Relaxed structures: Fm-3m TiN(100) on P63/mmc Er(0001)

6 cells of TiN(100) on 5 of Er(0001), with [01-1] along [1-100]; the film is strained by +3.3% and −0.6% in the plane and −0.3% along its normal. The learned potential PET-MAD placed the film on the substrate, for up to three pairs of terminations. DFT then relaxed up to 6 Å on each side of the interface, with the rest of the substrate held and the rest of the film rigid, and the same atoms of each slab alone.

The strained slab of Fm-3m TiN(100) alone (36 N and 36 Ti atoms), relaxed in r2SCAN+rVV10:
72
Lattice="0 6.1808 0 -8.9212 -3.0904 0 0 0 24" pbc="T T F"
N -8.202 -2.099 6.719
N -8.202 0.992 6.719
N -5.228 0.991 6.719
N -2.255 0.992 6.719
N -5.228 4.082 6.719
N -2.254 4.082 6.719
Ti -6.715 -0.554 6.879
Ti -3.741 -0.554 6.879
Ti -6.715 2.537 6.879
Ti -3.741 2.537 6.879
Ti -0.767 2.537 6.879
Ti -0.768 5.627 6.879
N -6.715 -0.553 8.843
N -3.741 -0.553 8.844
N -6.715 2.537 8.844
N -3.741 2.537 8.844
N -0.767 2.537 8.844
N -0.768 5.627 8.843
Ti -8.201 -2.099 8.884
Ti -8.202 0.992 8.884
Ti -5.228 0.993 8.884
Ti -2.255 0.993 8.884
Ti -5.228 4.081 8.884
Ti -2.255 4.081 8.884
Ti -6.716 -0.554 10.936
Ti -3.741 -0.554 10.936
Ti -6.715 2.538 10.936
Ti -3.741 2.538 10.936
Ti -0.767 2.537 10.936
Ti -0.767 5.628 10.936
N -8.202 -2.099 10.98
N -8.202 0.992 10.98
N -5.228 0.992 10.98
N -2.255 0.992 10.98
N -5.228 4.082 10.98
N -2.255 4.083 10.98
N -6.714 -0.553 13.039
N -3.74 -0.553 13.039
N -6.714 2.537 13.039
N -3.74 2.537 13.039
N -0.766 2.537 13.039
N -0.766 5.627 13.039
Ti -8.203 -2.098 13.065
Ti -8.203 0.993 13.065
Ti -5.229 0.993 13.065
Ti -2.256 0.993 13.065
Ti -5.229 4.083 13.065
Ti -2.256 4.083 13.065
Ti -6.715 -0.554 15.138
Ti -3.741 -0.554 15.138
Ti -6.715 2.536 15.138
Ti -3.741 2.536 15.138
Ti -0.768 2.536 15.138
Ti -0.768 5.626 15.138
N -8.2 -2.099 15.157
N -8.2 0.991 15.157
N -5.227 0.991 15.157
N -2.253 0.991 15.157
N -5.227 4.082 15.157
N -2.253 4.082 15.157
Ti -8.2 -2.1 17.125
Ti -8.2 0.99 17.125
Ti -5.227 0.99 17.125
Ti -2.253 0.99 17.125
Ti -5.227 4.081 17.125
Ti -2.253 4.081 17.125
N -6.712 -0.553 17.293
N -3.738 -0.553 17.293
N -6.712 2.538 17.293
N -3.738 2.538 17.293
N -0.765 2.538 17.293
N -0.765 5.628 17.293
